Relaxed point defects in YBi15O24 (Pm)

Each is one defect in a periodic cell, named by the atoms that it adds and removes. Nearby atoms may have rearranged, and its site needn't be the most stable one. Unless it was free, the lattice is the bulk crystal's, which may come from another functional.

One interstitial H atom (Bi30HO48Y2, charge +1), loosely relaxed in r2SCAN:
81
Lattice="7.8557 -7.6795 -0.0166 7.8557 7.6795 -0.0166 -0.1985 0 11.3082" pbc="T T T"
Y 7.801 0.071 -0.008
Bi 4.131 -0.225 0.13
Bi 11.991 -0.203 0.055
Bi 4.157 -4.021 0.207
Bi 8.22 -3.564 0.168
Bi 8.292 4.106 0.157
Bi 3.983 3.748 0.463
O 13.806 -0.021 1.064
O 5.96 0.053 1.086
O 11.271 1.511 1.2
O 3.419 1.604 1.245
O 8.731 6.114 1.232
O 8.667 -1.569 1.288
O 11.636 -1.737 1.521
O 8.273 -6.268 1.709
O 3.856 -1.602 1.717
O 8.274 1.43 1.7
O 9.934 3.81 2.023
O 9.961 -3.872 2.053
Bi 6.27 -5.856 2.879
Bi 6.008 -1.911 2.875
Bi 6.277 1.824 2.871
Bi 9.957 1.893 2.919
Bi 6.033 5.756 2.885
Bi 2.058 -1.985 3.01
Bi 9.901 -1.97 3.012
Bi 2.086 1.875 2.97
O 14.05 -0.058 3.843
O 6.208 -0.053 3.857
O 7.852 -2.363 4.141
O 7.814 5.285 4.13
O 7.762 -5.445 4.382
O 12.507 -2.363 4.404
O 4.594 2.113 4.405
O 12.472 2.141 4.407
O 7.784 2.226 4.384
O 4.722 -2.335 4.504
O 10.106 3.853 4.848
O 10.088 -3.834 4.851
Bi 12.097 -0.035 5.637
Bi 4.26 -0.084 5.671
Bi 0.163 0.131 5.711
Bi 8.043 0.065 5.669
Bi 8.202 -3.693 5.815
Bi 4.116 3.625 5.822
Bi 8.206 3.951 5.781
Bi 4.123 -4.038 5.854
O 13.974 0.075 6.646
O 6.148 0.054 6.673
O 8.613 -1.659 6.948
O 3.508 1.569 6.945
O 8.581 6.046 6.947
O 11.435 1.586 6.971
O 8.341 -6.213 7.374
O 3.888 -1.417 7.446
O 11.744 -1.417 7.362
O 8.385 1.398 7.363
O 10.027 -3.848 7.725
O 9.999 3.83 7.705
Bi 6.446 1.827 8.418
Bi 6.254 -5.791 8.52
Bi 5.909 5.846 8.512
Bi 2.074 -1.933 8.608
Bi 5.882 -1.853 8.61
Bi 10.014 -1.937 8.616
Bi 2.259 1.933 8.649
Bi 10.193 1.973 8.701
O 13.819 0.039 9.491
O 5.977 0.074 9.502
H 4.47 3.585 9.487
O 4.421 2.629 9.746
O 12.27 2.46 9.78
O 12.35 -2.406 10.003
O 7.696 -1.993 10.007
O 7.698 5.673 9.982
O 7.662 -5.562 10.127
O 7.782 2.065 10.083
O 4.628 -2.233 10.307
O 9.972 3.956 10.496
O 9.914 -3.719 10.559
Y 7.591 -7.606 11.288

One interstitial H atom (Bi30HO48Y2, charge -1), loosely relaxed in r2SCAN:
81
Lattice="7.8557 -7.6795 -0.0166 7.8557 7.6795 -0.0166 -0.1985 0 11.3082" pbc="T T T"
Bi 4.222 0.001 0.028
Bi 4.186 -3.713 0.122
Bi 12.024 -0.009 0.143
Bi 8.259 -3.997 0.191
Bi 4.173 3.68 0.15
Bi 8.265 4.068 0.18
O 6.041 0.009 1.029
O 13.949 -0.004 1.122
O 8.663 -6.112 1.216
O 8.749 6.149 1.169
O 3.764 1.607 1.444
O 3.829 -1.616 1.481
O 8.497 -1.572 1.452
O 8.435 1.464 1.594
O 11.628 1.555 1.612
O 11.645 -1.518 1.665
O 9.988 -3.842 2.02
O 9.964 3.837 2.019
Bi 5.904 -5.817 2.848
Bi 6.189 -1.871 2.8
Bi 13.731 -1.87 2.845
Bi 6.277 1.859 2.803
Bi 2.167 -1.907 2.869
Bi 2.133 1.901 2.866
Bi 9.9 -1.958 2.997
Bi 9.945 1.964 3.023
O 6.253 -0.007 3.797
O 13.803 0 3.839
O 7.703 -5.445 4.197
O 7.78 -2.325 4.249
O 7.71 5.45 4.196
O 4.636 -2.271 4.314
O 7.799 2.303 4.303
O 4.676 2.241 4.365
O 12.389 2.291 4.413
O 12.395 -2.287 4.452
O 10.043 -3.96 4.816
O 10.048 3.957 4.822
Bi 4.24 0.016 5.495
Bi 0.021 0.007 5.585
Bi 8.121 -3.96 5.715
Bi 11.946 -0.008 5.726
Bi 8.13 3.997 5.733
Bi 4.061 -3.73 5.829
Bi 8.01 0.02 5.794
Bi 4.054 3.694 5.833
O 6.046 0.025 6.602
O 13.878 -0.005 6.619
O 3.574 1.543 6.94
O 3.653 -1.54 6.972
O 8.405 6.119 7.018
O 8.335 -6.104 7.056
O 11.563 1.541 7.226
O 8.3 -1.515 7.3
O 11.574 -1.467 7.306
O 8.295 1.501 7.341
O 9.945 -3.89 7.622
O 9.968 3.901 7.619
Bi 5.927 -5.795 8.49
Bi 2.146 -1.869 8.472
Bi 6.222 -1.881 8.51
Bi 2.099 1.885 8.479
Bi 6.254 1.896 8.546
Bi 5.869 5.799 8.5
Bi 10.007 2.032 8.741
Bi 9.959 -2.024 8.754
O 13.797 0.005 9.431
O 6.203 0 9.45
O 7.563 -5.585 9.99
O 12.239 -2.329 9.998
O 4.488 -2.236 9.968
O 7.679 -2.216 10.047
O 4.488 2.211 10
O 12.241 2.329 9.962
O 7.552 5.602 9.993
H 9.705 0.004 10.14
O 7.687 2.216 10.096
O 9.93 -3.991 10.495
O 9.937 4 10.487
Y 15.453 0.014 11.168
Y 7.759 -0.001 11.282

One interstitial H atom (Bi30HO48Y2, atomic moments summing to 0.8 μB), loosely relaxed in r2SCAN:
81
Lattice="7.8557 -7.6795 -0.0166 7.8557 7.6795 -0.0166 -0.1985 0 11.3082" pbc="T T T"
Y 7.793 0.048 -0.017
Y 15.656 0.042 -0.032
Bi 4.135 -0.079 0.137
Bi 11.988 -0.052 0.12
Bi 4.161 -3.931 0.246
Bi 8.308 -3.595 0.202
Bi 4.194 3.746 0.183
Bi 8.277 4.022 0.188
O 5.976 0.034 1.107
O 13.835 0.045 1.084
O 8.706 -1.595 1.25
O 3.533 1.612 1.349
O 11.373 1.601 1.341
O 8.668 6.083 1.264
O 11.692 -1.602 1.615
O 8.311 -6.285 1.71
O 3.809 -1.604 1.653
O 8.304 1.413 1.69
O 9.911 -3.86 2.045
O 9.894 3.813 2.05
Bi 6.277 -5.827 2.88
Bi 6.041 -1.878 2.922
Bi 6.237 1.869 2.885
Bi 6.033 5.79 2.88
Bi 2.068 -1.958 2.984
Bi 9.97 -1.966 2.983
Bi 2.092 1.923 2.995
Bi 9.917 1.917 2.985
O 14.033 -0.023 3.849
O 6.177 0 3.878
O 7.798 -2.323 4.205
O 7.774 5.327 4.214
O 7.816 -5.422 4.342
O 7.814 2.295 4.318
O 12.457 -2.312 4.374
O 4.681 -2.26 4.506
O 4.702 2.208 4.501
O 12.599 2.199 4.511
O 10.071 -3.826 4.834
O 10.172 3.83 4.831
Bi 4.3 0.049 5.716
Bi 8.069 0.038 5.716
Bi 0.209 0.053 5.72
Bi 12.16 0.069 5.661
Bi 8.202 -3.775 5.819
Bi 8.229 3.887 5.802
Bi 4.16 -3.91 5.873
Bi 4.139 3.792 5.853
O 6.184 0.029 6.709
O 14.035 0.072 6.679
H 6.153 3.877 6.699
O 8.635 -1.584 7.041
O 8.564 -6.069 7.116
O 8.542 6.091 7.103
O 11.797 -1.549 7.235
O 3.858 1.642 7.202
O 8.478 1.626 7.163
O 11.602 1.555 7.171
O 3.881 -1.423 7.371
O 10.077 -3.822 7.712
O 10.088 3.865 7.726
Bi 6.028 5.818 8.498
Bi 6.113 -5.785 8.647
Bi 5.977 -1.889 8.569
Bi 10.151 -1.93 8.625
Bi 6.108 1.872 8.588
Bi 10.048 1.968 8.648
Bi 2.202 -1.925 8.67
Bi 2.236 1.969 8.662
O 5.968 -0.019 9.536
O 13.809 -0.004 9.519
O 12.338 -2.428 9.918
O 7.681 -2.038 10.029
O 4.47 2.253 10.021
O 12.346 2.272 10.041
O 7.669 5.61 10.034
O 7.747 -5.645 10.081
O 4.522 -2.371 10.081
O 7.726 2.064 10.09
O 9.97 -3.768 10.51
O 9.959 3.891 10.525

One O vacancy (Bi30O47Y2), relaxed in r2SCAN:
79
Lattice="7.8557 -7.6795 -0.0166 7.8557 7.6795 -0.0166 15.5129 0 11.2749" pbc="T T T"
Bi 12.016 -0.047 0.148
Bi 4.213 -3.84 0.162
Bi 8.309 -3.84 0.249
Bi 12.091 -3.84 0.219
Bi 4.16 0.047 0.165
Bi 8.311 3.84 0.202
O 6.046 0.006 1.023
O 13.902 -0.006 1.006
O 8.682 -6.131 1.293
O 8.682 -1.548 1.293
O 8.629 1.543 1.33
O 8.629 6.137 1.33
O 11.679 -6.086 1.593
O 11.679 -1.593 1.593
O 11.65 1.521 1.611
O 11.65 6.158 1.611
O 9.973 3.84 2.076
O 9.979 -3.84 2.152
Bi 5.992 -1.858 2.848
Bi 13.847 1.858 2.831
Bi 9.938 -1.9 2.933
Bi 13.916 -1.877 2.861
Bi 6.06 1.877 2.878
Bi 9.94 1.914 2.923
Bi 17.794 1.9 2.916
Bi 9.94 5.766 2.923
O 6.089 0.002 3.805
O 13.944 -0.002 3.788
O 15.622 2.32 4.106
O 15.622 5.36 4.106
O 15.591 -5.388 4.251
O 15.591 -2.292 4.251
O 12.477 -5.372 4.38
O 12.477 -2.308 4.38
O 12.507 2.287 4.434
O 12.507 5.393 4.434
O 17.917 -3.84 4.882
O 17.892 3.84 5.04
Bi 15.872 3.84 5.597
Bi 15.993 -3.84 5.718
Bi 7.984 -0.012 5.72
Bi 12.042 -0.01 5.731
Bi 15.839 0.012 5.704
Bi 19.898 0.01 5.715
Bi 11.996 -3.84 5.788
Bi 19.793 -3.84 5.816
O 13.947 -0.007 6.63
O 21.803 0.007 6.614
O 16.327 -6.167 7.133
O 16.327 -1.513 7.133
O 16.286 1.673 7.052
O 16.286 6.006 7.052
O 11.603 -1.599 7.169
O 19.455 -1.522 7.187
O 11.599 1.522 7.203
O 19.459 1.599 7.152
O 17.834 -3.84 7.728
Bi 17.824 2.145 8.52
Bi 17.824 5.534 8.52
Bi 17.855 -5.757 8.593
Bi 13.912 -1.902 8.594
Bi 17.855 -1.923 8.593
Bi 21.766 -1.915 8.562
Bi 13.91 1.915 8.579
Bi 21.768 1.902 8.577
O 13.925 0.009 9.445
O 21.78 -0.009 9.429
O 23.379 -5.516 9.992
O 20.231 -5.375 10.029
O 20.231 -2.304 10.029
O 23.379 -2.163 9.992
O 23.396 2.124 9.995
O 23.396 5.555 9.995
O 20.258 2.294 10.069
O 20.258 5.386 10.069
O 25.688 3.84 10.524
O 25.705 -3.84 10.63
Y 15.53 0.01 11.221
Y 23.385 -0.01 11.204
